Relaxed structures from a DFT study of a free-standing (111) film of 5 cation layers cut from polar orthorhombic (Pca21) HfO2; polar axis c, with 1 × (O added as a peroxide) on each face per 45 Å² cell

They can include metastable forms, forms that only their symmetry keeps from distorting, and reference structures, such as a clean host or a free molecule. Many lattices were held, and may come from another functional. Learned potentials proposed many of the starting structures, and made any amorphous part.

A film (20 Hf and 42 O atoms), relaxed in r2SCAN+rVV10:
62
Lattice="7.1084 0 0 3.5377 6.319 0 0 0 28.8" pbc="T T F"
O 5.345 5.116 7
O 1.076 0.052 7.332
O 8.655 5.717 7.51
O 3.583 2.568 7.691
O 6.885 2.505 8.048
Hf 3.479 4.77 8.209
Hf 5.178 1.272 8.443
Hf 1.831 1.752 8.449
Hf 7.046 4.607 8.542
O 3.296 0.305 9.057
O 8.95 3.731 9.125
O 5.059 4.457 9.393
O 6.522 0.078 9.514
O 4.689 1.978 10.312
O 1.557 1.499 10.413
O 7.16 4.559 10.652
Hf 3.432 0.474 11.251
Hf 5.307 3.674 11.344
O 3.328 4.449 11.425
Hf 7.097 0.24 11.512
Hf 8.745 3.379 11.457
O 6.88 2.277 12.024
O 5.389 5.739 12.075
O 5.129 0.065 12.183
O 2.887 2.027 12.485
O 8.161 4.02 13.303
O 5.077 3.462 13.383
O 7.15 0.233 13.679
Hf 6.954 2.458 14.201
O 3.339 0.117 14.31
Hf 8.855 5.682 14.326
Hf 5.176 5.342 14.395
Hf 3.523 2.249 14.479
O 5.362 1.419 15.024
O 3.294 4.268 14.998
O 1.556 2.053 15.132
O 6.417 4.023 15.452
O 4.631 5.967 16.266
O 8.633 5.475 16.352
O 3.561 2.23 16.635
Hf 1.736 1.334 17.237
O 6.882 2.104 17.231
Hf 3.386 4.453 17.186
Hf 5.162 1.047 17.376
Hf 7.017 4.252 17.442
O 6.828 6.257 17.947
O 8.863 3.42 17.98
O 5.086 3.986 18.115
O 10.028 6.069 18.394
O 4.632 1.633 19.226
O 1.576 1.186 19.272
O 7.095 4.274 19.619
O 3.233 4.107 20.094
Hf 3.406 0.098 20.173
Hf 8.645 3.006 20.151
Hf 5.175 3.365 20.29
Hf 10.48 6.304 20.369
O 6.896 2.047 20.898
O 5.207 5.479 20.921
O 8.648 5.926 21.048
O 2.909 1.823 21.372
O 4.208 2.357 21.8

A film (20 Hf and 42 O atoms), relaxed in r2SCAN+rVV10:
62
Lattice="7.1084 0 0 3.5377 6.319 0 0 0 28.9" pbc="T T F"
O 5.338 5.111 6.984
O 1.069 0.047 7.316
O 8.646 5.716 7.499
O 3.574 2.561 7.68
O 6.878 2.501 8.033
Hf 3.473 4.767 8.197
Hf 5.17 1.268 8.429
Hf 1.822 1.747 8.435
Hf 7.036 4.602 8.53
O 3.286 0.3 9.048
O 8.939 3.729 9.108
O 5.053 4.444 9.376
O 6.523 0.076 9.497
O 4.69 1.968 10.301
O 1.549 1.501 10.4
O 7.148 4.55 10.642
Hf 3.425 0.469 11.239
Hf 5.293 3.667 11.336
Hf 8.737 3.376 11.438
O 3.32 4.445 11.4
Hf 7.088 0.241 11.496
O 6.873 2.271 12.027
O 5.374 5.741 12.048
O 5.126 0.045 12.16
O 2.894 2.034 12.462
O 8.179 4.003 13.294
O 5.064 3.473 13.375
O 7.134 0.213 13.675
O 3.345 0.115 14.221
Hf 6.952 2.462 14.211
Hf 8.835 5.681 14.293
Hf 5.189 5.349 14.37
Hf 3.492 2.233 14.461
O 5.337 1.426 14.997
O 3.28 4.266 15.004
O 1.556 2.014 15.111
O 6.449 4.047 15.421
O 8.577 5.524 16.344
O 4.765 5.932 16.265
O 3.513 2.149 16.648
O 6.882 2.143 17.081
Hf 3.375 4.438 17.113
Hf 5.187 1.067 17.316
Hf 1.653 1.342 17.311
Hf 6.994 4.271 17.453
O 8.862 3.49 17.935
O 5.037 3.834 18.046
O 6.81 6.3 18.129
O 10.224 6.125 18.214
O 5.121 1.463 19.28
O 1.371 1.388 19.376
O 6.963 3.994 19.555
O 3.323 4.301 19.945
Hf 6.895 0.061 20.224
Hf 3.358 0.23 20.239
Hf 5.086 3.339 20.165
Hf 8.744 3.256 20.317
O 5.207 5.565 20.86
O 8.578 5.645 20.877
O 3.37 2.079 21.001
O 6.488 1.976 21.28
O 7.672 2.599 21.916

A film (20 Hf and 42 O atoms), relaxed in r2SCAN+rVV10:
62
Lattice="7.1084 0 0 3.5377 6.319 0 0 0 28.7" pbc="T T F"
O 5.579 0.16 6.988
O 8.529 5.131 7.072
O 4.769 6.255 7.425
O 3.433 2.581 7.52
O 6.958 2.531 7.923
Hf 3.312 5.049 8.119
Hf 1.771 1.641 8.267
Hf 5.069 1.751 8.415
Hf 7.087 4.552 8.581
O 3.507 0.289 8.934
O 5.087 4.12 8.986
O 8.908 3.746 9.189
O 6.348 0.122 9.467
O 1.541 1.401 10.277
O 4.559 2.054 10.349
O 7.063 4.588 10.632
Hf 3.41 0.463 11.141
Hf 8.734 3.33 11.332
Hf 5.251 3.718 11.304
O 3.311 4.476 11.302
Hf 7.048 0.263 11.435
O 6.856 2.294 11.907
O 5.339 5.76 12.004
O 5.087 0.093 12.123
O 2.813 2.023 12.407
O 8.14 4.026 13.198
O 5.044 3.459 13.295
O 7.113 0.248 13.596
Hf 6.933 2.469 14.106
O 3.299 0.125 14.242
Hf 8.815 5.683 14.231
Hf 5.137 5.355 14.318
Hf 3.483 2.248 14.393
O 5.33 1.432 14.936
O 3.266 4.273 14.906
O 1.518 2.063 15.056
O 6.387 4.028 15.358
O 4.595 5.977 16.181
O 8.6 5.479 16.263
O 3.526 2.238 16.547
Hf 3.351 4.459 17.098
Hf 1.703 1.343 17.156
O 6.848 2.113 17.151
Hf 5.13 1.053 17.283
Hf 6.985 4.258 17.353
O 8.831 3.427 17.895
O 6.794 6.265 17.856
O 5.053 3.996 18.024
O 9.995 6.077 18.305
O 4.598 1.641 19.135
O 1.545 1.195 19.189
O 7.063 4.283 19.528
O 3.202 4.115 20.007
Hf 3.374 0.106 20.083
Hf 8.614 3.016 20.066
Hf 5.144 3.372 20.2
Hf 10.449 6.312 20.28
O 6.864 2.056 20.809
O 5.176 5.486 20.833
O 8.616 5.933 20.958
O 2.879 1.832 21.285
O 4.179 2.365 21.712
